Relaxed crystal structures

La2Hf3N6 (C2/m), relaxed in r2SCAN:
{"group": "C2/m", "cell": {"a": 5.705, "b": 9.825, "c": 6.198, "beta": 107.87}, "sites": [["La", "4g", 0, 0.1675, 0], ["Hf", "2c", 0, 0, 0.5], ["Hf", "4h", 0, 0.664, 0.5], ["N", "4i", 0.2552, 0, 0.3089], ["N", "8j", 0.2741, 0.3249, 0.2961]]}

KHf4Ta2N9 (C2/m), relaxed in r2SCAN:
{"group": "C2/m", "cell": {"a": 5.552, "b": 9.621, "c": 9.369, "beta": 89.65}, "sites": [["K", "2c", 0, 0, 0.5], ["Ta", "4i", 0.3338, 0, 0.158], ["Hf", "8j", 0.3314, 0.3332, 0.1512], ["N", "2a", 0, 0, 0], ["N", "4g", 0, 0.3355, 0], ["N", "4i", 0.6536, 0, 0.2462], ["N", "8j", 0.6702, 0.3413, 0.2457]]}

KHf4Ta2N9 (P-1), relaxed in r2SCAN:
{"group": "P-1", "cell": {"a": 5.557, "b": 5.554, "c": 9.893, "alpha": 73.72, "beta": 90.14, "gamma": 120.07}, "sites": [["K", "1f", 0.5, 0, 0.5], ["Ta", "2i", 0.2804, 0.8928, 0.1581], ["Hf", "2i", 0.6169, 0.5687, 0.1512], ["Hf", "2i", 0.9521, 0.2331, 0.1512], ["N", "1a", 0, 0, 0], ["N", "2i", 0.3349, 0.6705, 0.001], ["N", "2i", 0.5725, 0.8392, 0.2464], ["N", "2i", 0.93, 0.5143, 0.2458], ["N", "2i", 0.2556, 0.1566, 0.2456]]}

RbHf4Ta2N9 (P-1), relaxed in r2SCAN:
{"group": "P-1", "cell": {"a": 5.558, "b": 5.555, "c": 10.222, "alpha": 74.21, "beta": 90.06, "gamma": 120.06}, "sites": [["Rb", "1f", 0.5, 0, 0.5], ["Ta", "2i", 0.2823, 0.8963, 0.1526], ["Hf", "2i", 0.6185, 0.5714, 0.1459], ["Hf", "2i", 0.9532, 0.2359, 0.1459], ["N", "1a", 0, 0, 0], ["N", "2i", 0.335, 0.6706, 0.0008], ["N", "2i", 0.5747, 0.8435, 0.2377], ["N", "2i", 0.9327, 0.5198, 0.2371], ["N", "2i", 0.2571, 0.1616, 0.237]]}

AlHf3N5 (P-31m), relaxed in r2SCAN:
{"group": "P-31m", "cell": {"a": 5.575, "c": 10.561}, "sites": [["Hf", "6k", 0.3411, 0, 0.1351], ["Al", "2e", 0, 0, 0.3411], ["N", "1a", 0, 0, 0], ["N", "1b", 0, 0, 0.5], ["N", "2c", "1/3", "2/3", 0], ["N", "6k", 0.6925, 0, 0.2269]]}

CsHf4Ta2N9 (P-1), relaxed in r2SCAN:
{"group": "P-1", "cell": {"a": 5.559, "b": 5.556, "c": 10.61, "alpha": 74.63, "beta": 89.96, "gamma": 120.04}, "sites": [["Cs", "1f", 0.5, 0, 0.5], ["Ta", "2i", 0.2832, 0.8994, 0.1466], ["Hf", "2i", 0.6191, 0.5736, 0.1402], ["Hf", "2i", 0.9534, 0.2383, 0.1402], ["N", "1a", 0, 0, 0], ["N", "2i", 0.3352, 0.6708, 0.0005], ["N", "2i", 0.5758, 0.8471, 0.2283], ["N", "2i", 0.9346, 0.5245, 0.2277], ["N", "2i", 0.2578, 0.1656, 0.2277]]}

RbHf4Ta2N9 (Cmmm), relaxed in r2SCAN:
{"group": "Cmmm", "cell": {"a": 4.324, "b": 22.847, "c": 4.289}, "sites": [["Rb", "2a", 0, 0, 0], ["Ta", "4j", 0, 0.4171, 0.5], ["Hf", "4i", 0, 0.3097, 0], ["Hf", "4j", 0, 0.1863, 0.5], ["N", "2c", 0.5, 0, 0.5], ["N", "4i", 0, 0.4, 0], ["N", "4j", 0, 0.0991, 0.5], ["N", "4i", 0, 0.2055, 0], ["N", "4j", 0, 0.3057, 0.5]]}

RbHf4Ta2N9 (Cmcm), relaxed in r2SCAN:
{"group": "Cmcm", "cell": {"a": 9.621, "b": 5.554, "c": 19.418}, "sites": [["Rb", "4c", 0, 1.0018, 0.25], ["Ta", "8f", 0, 0.3353, 0.0763], ["Hf", "16h", 0.3333, 0.3331, 0.0729], ["N", "4a", 0, 0, 0], ["N", "8e", 0.3355, 0, 0], ["N", "8f", 0, 0.6556, 0.1187], ["N", "16h", 0.3411, 0.6731, 0.1185]]}
